Relaxed structures from a DFT study of RhO(CH2CHCHCH2) adsorbed on Rh(211)

They can include metastable forms and reference structures, such as a clean host or a free molecule. Learned potentials proposed many of the starting structures, and made any amorphous part.

A slab (C4H6ORh73), relaxed in rev-vdW-DF2 with the first 36 atoms held:
84
Lattice="10.4379 0 0 -2.0876 10.227 0 0 0 25" pbc="T T F"
Rh 9.394 0.852 6
Rh 7.307 2.557 6
Rh 5.219 4.261 6
Rh 3.131 5.966 6
Rh 1.044 7.67 6
Rh -1.044 9.375 6
Rh 3.479 0 6.778
Rh 1.392 1.704 6.778
Rh -0.696 3.409 6.778
Rh 7.654 5.114 6.778
Rh 5.567 6.818 6.778
Rh 3.479 8.523 6.778
Rh 5.915 0.852 7.556
Rh 3.827 2.557 7.556
Rh 1.74 4.261 7.556
Rh -0.348 5.966 7.556
Rh 8.002 7.67 7.556
Rh 5.915 9.375 7.556
Rh 0 0 8.334
Rh 8.35 1.704 8.334
Rh 6.263 3.409 8.334
Rh 4.175 5.114 8.334
Rh 2.088 6.818 8.334
Rh 0 8.523 8.334
Rh 2.436 0.852 9.112
Rh 0.348 2.557 9.112
Rh 8.698 4.261 9.112
Rh 6.611 5.966 9.112
Rh 4.523 7.67 9.112
Rh 2.436 9.375 9.112
Rh 6.959 0 9.89
Rh 4.871 1.704 9.89
Rh 2.783 3.409 9.89
Rh 0.696 5.114 9.89
Rh -1.392 6.818 9.89
Rh 6.959 8.523 9.89
Rh 5.206 4.247 10.65
Rh 3.126 5.949 10.644
Rh 1.036 7.66 10.65
Rh 9.381 0.837 10.653
Rh 7.298 2.549 10.654
Rh -1.054 9.356 10.669
Rh 1.374 1.689 11.395
Rh 9.722 3.392 11.399
Rh 7.634 5.092 11.396
Rh 5.549 6.799 11.406
Rh 3.456 8.51 11.43
Rh 1.39 10.2 11.431
Rh 5.912 0.848 12.182
Rh 3.827 2.565 12.176
Rh 1.717 4.279 12.192
Rh -0.353 5.966 12.174
Rh 8.01 7.665 12.2
Rh 5.911 9.368 12.173
Rh 10.427 0.002 13.029
Rh 8.349 1.698 13.032
Rh 6.251 3.408 13.037
Rh 4.165 5.117 13.02
Rh 2.118 6.827 12.997
Rh -0.006 8.559 13.009
Rh 2.4 0.885 13.69
Rh 0.326 2.557 13.693
Rh 8.656 4.219 13.684
Rh 6.613 5.955 13.693
Rh 4.543 7.66 13.707
Rh 2.412 9.369 13.96
Rh 4.805 1.729 14.417
Rh 2.722 3.396 14.409
Rh 6.946 8.472 14.42
Rh 0.681 5.081 14.508
Rh 8.963 6.765 14.528
Rh 4.871 10.189 14.451
Rh 0.968 7.582 15.249
O -0.235 6.107 15.942
C 2.617 9.925 16.108
H 4.267 0.733 16.189
H -0.185 9.86 16.248
C 4.066 9.866 16.343
C 1.729 8.935 16.734
H 4.422 8.909 16.748
C 0.319 9.009 16.721
H 6.582 0.507 16.871
H 2.218 8.251 17.442
H -0.259 8.467 17.473

A slab (C4H6ORh73), relaxed in rev-vdW-DF2 with the first 36 atoms held:
84
Lattice="10.4379 0 0 -2.0876 10.227 0 0 0 25" pbc="T T F"
Rh 9.394 0.852 6
Rh 7.307 2.557 6
Rh 5.219 4.261 6
Rh 3.131 5.966 6
Rh 1.044 7.67 6
Rh -1.044 9.375 6
Rh 3.479 0 6.778
Rh 1.392 1.704 6.778
Rh -0.696 3.409 6.778
Rh 7.654 5.114 6.778
Rh 5.567 6.818 6.778
Rh 3.479 8.523 6.778
Rh 5.915 0.852 7.556
Rh 3.827 2.557 7.556
Rh 1.74 4.261 7.556
Rh -0.348 5.966 7.556
Rh 8.002 7.67 7.556
Rh 5.915 9.375 7.556
Rh 0 0 8.334
Rh 8.35 1.704 8.334
Rh 6.263 3.409 8.334
Rh 4.175 5.114 8.334
Rh 2.088 6.818 8.334
Rh 0 8.523 8.334
Rh 2.436 0.852 9.112
Rh 0.348 2.557 9.112
Rh 8.698 4.261 9.112
Rh 6.611 5.966 9.112
Rh 4.523 7.67 9.112
Rh 2.436 9.375 9.112
Rh 6.959 0 9.89
Rh 4.871 1.704 9.89
Rh 2.783 3.409 9.89
Rh 0.696 5.114 9.89
Rh -1.392 6.818 9.89
Rh 6.959 8.523 9.89
Rh 1.03 7.653 10.639
Rh -1.057 9.363 10.641
Rh 9.389 0.842 10.651
Rh 7.307 2.546 10.653
Rh 5.214 4.245 10.656
Rh 3.117 5.954 10.668
Rh 1.393 1.673 11.444
Rh 9.743 3.377 11.409
Rh 7.649 5.083 11.402
Rh 5.554 6.794 11.406
Rh 3.452 8.508 11.425
Rh 1.375 10.209 11.393
Rh 5.904 0.849 12.191
Rh 3.81 2.551 12.205
Rh 1.736 4.267 12.225
Rh -0.336 5.935 12.185
Rh 7.995 7.658 12.167
Rh 5.918 9.379 12.17
Rh -0.032 8.501 12.943
Rh 8.366 1.713 13.049
Rh 6.277 3.415 13.039
Rh 4.178 5.115 13.016
Rh 2.12 6.802 13.015
Rh 8.342 10.218 13.02
Rh 0.362 2.527 13.705
Rh 8.708 4.252 13.711
Rh 6.617 5.952 13.703
Rh 4.542 7.67 13.708
Rh 2.423 0.757 13.815
Rh 2.474 9.379 13.787
Rh 4.923 1.726 14.419
Rh 9 6.801 14.409
Rh 6.94 8.477 14.415
Rh 4.903 10.199 14.415
Rh 2.796 3.37 14.486
Rh 0.701 5.13 14.551
Rh 0.859 7.774 15.199
O 1.149 9.759 15.274
C 2.774 4.332 16.421
H 3.486 5.165 16.391
C 3.268 3.002 16.548
C 1.368 4.671 16.553
C 0.888 6.033 16.631
H 4.334 2.867 16.768
H 2.617 2.203 16.915
H 0.708 3.877 16.921
H 1.673 6.782 16.917
H -0.059 6.159 17.165

A slab (C4H6ORh73), relaxed in rev-vdW-DF2 with the first 36 atoms held:
84
Lattice="10.4379 0 0 -2.0876 10.227 0 0 0 25" pbc="T T F"
Rh 9.394 0.852 6
Rh 7.307 2.557 6
Rh 5.219 4.261 6
Rh 3.131 5.966 6
Rh 1.044 7.67 6
Rh -1.044 9.375 6
Rh 3.479 0 6.778
Rh 1.392 1.704 6.778
Rh -0.696 3.409 6.778
Rh 7.654 5.114 6.778
Rh 5.567 6.818 6.778
Rh 3.479 8.523 6.778
Rh 5.915 0.852 7.556
Rh 3.827 2.557 7.556
Rh 1.74 4.261 7.556
Rh -0.348 5.966 7.556
Rh 8.002 7.67 7.556
Rh 5.915 9.375 7.556
Rh 0 0 8.334
Rh 8.35 1.704 8.334
Rh 6.263 3.409 8.334
Rh 4.175 5.114 8.334
Rh 2.088 6.818 8.334
Rh 0 8.523 8.334
Rh 2.436 0.852 9.112
Rh 0.348 2.557 9.112
Rh 8.698 4.261 9.112
Rh 6.611 5.966 9.112
Rh 4.523 7.67 9.112
Rh 2.436 9.375 9.112
Rh 6.959 0 9.89
Rh 4.871 1.704 9.89
Rh 2.783 3.409 9.89
Rh 0.696 5.114 9.89
Rh -1.392 6.818 9.89
Rh 6.959 8.523 9.89
Rh 3.121 5.953 10.649
Rh -1.056 9.361 10.646
Rh 9.389 0.845 10.651
Rh 7.292 2.539 10.656
Rh 5.202 4.245 10.662
Rh 1.033 7.653 10.664
Rh 1.379 1.686 11.396
Rh 9.725 3.385 11.4
Rh 7.64 5.093 11.399
Rh 5.542 6.807 11.427
Rh 3.476 8.498 11.43
Rh 1.38 10.206 11.4
Rh 5.922 0.845 12.203
Rh 3.82 2.563 12.205
Rh 1.74 4.258 12.177
Rh -0.338 5.959 12.193
Rh 7.991 7.682 12.19
Rh 5.912 9.375 12.175
Rh 0.009 0.01 13.022
Rh 8.341 1.702 13.039
Rh 6.265 3.401 13.025
Rh 4.224 5.109 13.012
Rh 2.072 6.867 12.993
Rh -0.004 8.532 13.03
Rh 2.419 0.859 13.692
Rh 0.313 2.511 13.681
Rh 8.709 4.254 13.692
Rh 6.646 5.941 13.697
Rh 2.413 9.4 13.702
Rh 4.538 7.615 13.922
Rh 4.814 1.691 14.428
Rh 9.03 6.776 14.415
Rh 7.009 8.503 14.41
Rh 2.753 3.349 14.544
Rh 0.622 5.077 14.519
Rh 4.809 10.215 14.481
Rh 2.97 5.911 15.162
O 1.841 4.422 15.954
C 4.837 7.625 16.164
C 5.411 8.983 16.233
H 5.601 6.86 16.348
H 6.52 8.993 16.414
C 4.719 10.183 16.59
C 3.518 7.241 16.66
H 2.767 8.037 16.746
H 7.386 0.791 16.996
H 3.693 10.109 16.961
H 3.52 6.555 17.523

A slab (C4H6ORh73), relaxed in rev-vdW-DF2 with the first 36 atoms held:
84
Lattice="10.4379 0 0 -2.0876 10.227 0 0 0 25" pbc="T T F"
Rh 9.394 0.852 6
Rh 7.307 2.557 6
Rh 5.219 4.261 6
Rh 3.131 5.966 6
Rh 1.044 7.67 6
Rh -1.044 9.375 6
Rh 3.479 0 6.778
Rh 1.392 1.704 6.778
Rh -0.696 3.409 6.778
Rh 7.654 5.114 6.778
Rh 5.567 6.818 6.778
Rh 3.479 8.523 6.778
Rh 5.915 0.852 7.556
Rh 3.827 2.557 7.556
Rh 1.74 4.261 7.556
Rh -0.348 5.966 7.556
Rh 8.002 7.67 7.556
Rh 5.915 9.375 7.556
Rh 0 0 8.334
Rh 8.35 1.704 8.334
Rh 6.263 3.409 8.334
Rh 4.175 5.114 8.334
Rh 2.088 6.818 8.334
Rh 0 8.523 8.334
Rh 2.436 0.852 9.112
Rh 0.348 2.557 9.112
Rh 8.698 4.261 9.112
Rh 6.611 5.966 9.112
Rh 4.523 7.67 9.112
Rh 2.436 9.375 9.112
Rh 6.959 0 9.89
Rh 4.871 1.704 9.89
Rh 2.783 3.409 9.89
Rh 0.696 5.114 9.89
Rh -1.392 6.818 9.89
Rh 6.959 8.523 9.89
Rh 1.034 7.657 10.649
Rh -1.063 9.361 10.643
Rh 9.383 0.843 10.651
Rh 7.299 2.551 10.658
Rh 5.206 4.248 10.654
Rh 3.124 5.948 10.655
Rh 1.373 1.691 11.406
Rh 9.725 3.4 11.394
Rh 7.628 5.101 11.403
Rh 5.542 6.805 11.429
Rh 3.476 8.501 11.42
Rh 1.383 10.199 11.414
Rh 5.94 0.847 12.195
Rh 3.833 2.551 12.181
Rh 1.726 4.272 12.195
Rh -0.362 5.975 12.176
Rh 7.994 7.668 12.219
Rh 5.912 9.362 12.179
Rh -0.001 0.005 13.008
Rh 8.359 1.705 13.03
Rh 6.259 3.406 13.046
Rh 4.176 5.11 13.026
Rh 2.121 6.81 12.975
Rh -0.028 8.571 12.995
Rh 2.415 0.872 13.711
Rh 0.333 2.573 13.694
Rh 8.668 4.224 13.686
Rh 6.619 5.945 13.698
Rh 2.386 9.377 13.75
Rh 4.485 7.641 13.847
Rh 4.815 1.674 14.412
Rh 2.749 3.377 14.418
Rh 0.679 5.055 14.509
Rh 9.033 6.803 14.54
Rh 7.005 8.487 14.455
Rh 4.843 10.179 14.462
Rh 1.117 7.553 15.159
O -0.144 6.172 15.945
C 4.088 7.777 16.032
H 4.867 6.995 16.117
C 5.921 9.518 16.217
H 6.681 8.663 16.328
C 4.543 9.135 16.332
C 2.752 7.372 16.47
H 8.377 0.181 16.736
H 2.691 6.311 16.747
H 3.859 9.773 16.905
H 2.333 8.032 17.254

A slab (C4H6ORh73), relaxed in rev-vdW-DF2 with the first 36 atoms held:
84
Lattice="10.4379 0 0 -2.0876 10.227 0 0 0 25" pbc="T T F"
Rh 9.394 0.852 6
Rh 7.307 2.557 6
Rh 5.219 4.261 6
Rh 3.131 5.966 6
Rh 1.044 7.67 6
Rh -1.044 9.375 6
Rh 3.479 0 6.778
Rh 1.392 1.704 6.778
Rh -0.696 3.409 6.778
Rh 7.654 5.114 6.778
Rh 5.567 6.818 6.778
Rh 3.479 8.523 6.778
Rh 5.915 0.852 7.556
Rh 3.827 2.557 7.556
Rh 1.74 4.261 7.556
Rh -0.348 5.966 7.556
Rh 8.002 7.67 7.556
Rh 5.915 9.375 7.556
Rh 0 0 8.334
Rh 8.35 1.704 8.334
Rh 6.263 3.409 8.334
Rh 4.175 5.114 8.334
Rh 2.088 6.818 8.334
Rh 0 8.523 8.334
Rh 2.436 0.852 9.112
Rh 0.348 2.557 9.112
Rh 8.698 4.261 9.112
Rh 6.611 5.966 9.112
Rh 4.523 7.67 9.112
Rh 2.436 9.375 9.112
Rh 6.959 0 9.89
Rh 4.871 1.704 9.89
Rh 2.783 3.409 9.89
Rh 0.696 5.114 9.89
Rh -1.392 6.818 9.89
Rh 6.959 8.523 9.89
Rh 9.39 0.85 10.649
Rh 7.299 2.544 10.647
Rh 3.126 5.955 10.644
Rh 1.028 7.665 10.642
Rh -1.05 9.372 10.647
Rh 5.212 4.247 10.658
Rh 1.367 1.691 11.403
Rh 9.713 3.398 11.423
Rh 7.636 5.092 11.433
Rh 5.573 6.789 11.436
Rh 3.469 8.497 11.411
Rh 1.371 10.211 11.406
Rh 5.909 0.848 12.176
Rh 3.812 2.565 12.199
Rh 1.731 4.266 12.17
Rh -0.344 5.95 12.189
Rh 7.995 7.655 12.179
Rh 5.924 9.376 12.165
Rh 8.35 1.696 13.032
Rh 6.26 3.376 12.986
Rh 4.202 5.113 12.97
Rh 2.075 6.867 12.992
Rh -0.007 8.51 13.026
Rh -2.082 10.218 13.045
Rh 2.426 0.861 13.699
Rh 0.32 2.517 13.686
Rh 2.419 9.382 13.712
Rh 8.705 4.249 13.782
Rh 4.516 7.66 13.753
Rh 6.589 5.892 13.936
Rh 4.832 1.664 14.419
Rh -1.38 6.831 14.411
Rh 6.917 8.504 14.406
Rh 4.827 10.191 14.408
Rh 2.762 3.359 14.517
Rh 0.703 5.129 14.519
Rh 3.164 5.896 15.156
H 5.62 4.004 15.686
C 8.227 4.163 15.838
H 7.768 3.168 15.929
O 1.931 4.478 15.948
C 5.885 5.057 15.872
C 7.291 5.283 15.984
H 9.149 4.254 16.426
C 4.809 5.84 16.475
H 7.633 6.179 16.525
H 5.095 6.85 16.802
H 4.283 5.28 17.27

A slab (C4H6ORh73), relaxed in rev-vdW-DF2 with the first 36 atoms held:
84
Lattice="10.4379 0 0 -2.0876 10.227 0 0 0 25" pbc="T T F"
Rh 9.394 0.852 6
Rh 7.307 2.557 6
Rh 5.219 4.261 6
Rh 3.131 5.966 6
Rh 1.044 7.67 6
Rh -1.044 9.375 6
Rh 3.479 0 6.778
Rh 1.392 1.704 6.778
Rh -0.696 3.409 6.778
Rh 7.654 5.114 6.778
Rh 5.567 6.818 6.778
Rh 3.479 8.523 6.778
Rh 5.915 0.852 7.556
Rh 3.827 2.557 7.556
Rh 1.74 4.261 7.556
Rh -0.348 5.966 7.556
Rh 8.002 7.67 7.556
Rh 5.915 9.375 7.556
Rh 0 0 8.334
Rh 8.35 1.704 8.334
Rh 6.263 3.409 8.334
Rh 4.175 5.114 8.334
Rh 2.088 6.818 8.334
Rh 0 8.523 8.334
Rh 2.436 0.852 9.112
Rh 0.348 2.557 9.112
Rh 8.698 4.261 9.112
Rh 6.611 5.966 9.112
Rh 4.523 7.67 9.112
Rh 2.436 9.375 9.112
Rh 6.959 0 9.89
Rh 4.871 1.704 9.89
Rh 2.783 3.409 9.89
Rh 0.696 5.114 9.89
Rh -1.392 6.818 9.89
Rh 6.959 8.523 9.89
Rh 7.295 2.542 10.647
Rh 3.123 5.955 10.648
Rh 9.389 0.842 10.656
Rh 5.203 4.248 10.665
Rh 1.033 7.654 10.664
Rh -1.056 9.359 10.659
Rh 1.382 1.688 11.393
Rh 9.724 3.386 11.399
Rh 7.639 5.097 11.404
Rh 5.549 6.809 11.428
Rh 3.474 8.499 11.432
Rh 1.377 10.208 11.407
Rh 5.918 0.856 12.175
Rh 3.819 2.566 12.203
Rh 1.738 4.257 12.172
Rh -0.34 5.959 12.198
Rh 7.995 7.685 12.205
Rh 5.914 9.372 12.182
Rh 0.011 0.001 13.04
Rh 8.346 1.702 13.034
Rh 6.261 3.396 13.019
Rh 4.213 5.109 13.005
Rh 2.078 6.854 12.994
Rh 0 8.523 13.029
Rh 2.427 0.861 13.698
Rh 0.316 2.514 13.68
Rh 8.712 4.245 13.691
Rh 6.648 5.93 13.693
Rh 2.435 9.401 13.713
Rh 4.495 7.639 13.913
Rh 6.936 0.002 14.449
Rh 4.829 1.687 14.422
Rh 9.044 6.75 14.419
Rh 2.754 3.343 14.52
Rh 0.67 5.087 14.508
Rh 6.919 8.47 14.469
Rh 3.034 5.884 15.213
O 1.885 4.445 15.954
C 4.662 7.407 16.069
C 6.066 7.82 16.341
C 7.566 0.069 16.44
H 4.543 6.362 16.49
H 3.923 8.088 16.52
C 6.432 9.194 16.503
H 7.991 1.055 16.666
H 6.744 7.057 16.735
H 7.436 9.409 16.887
H 4.513 10.132 16.948
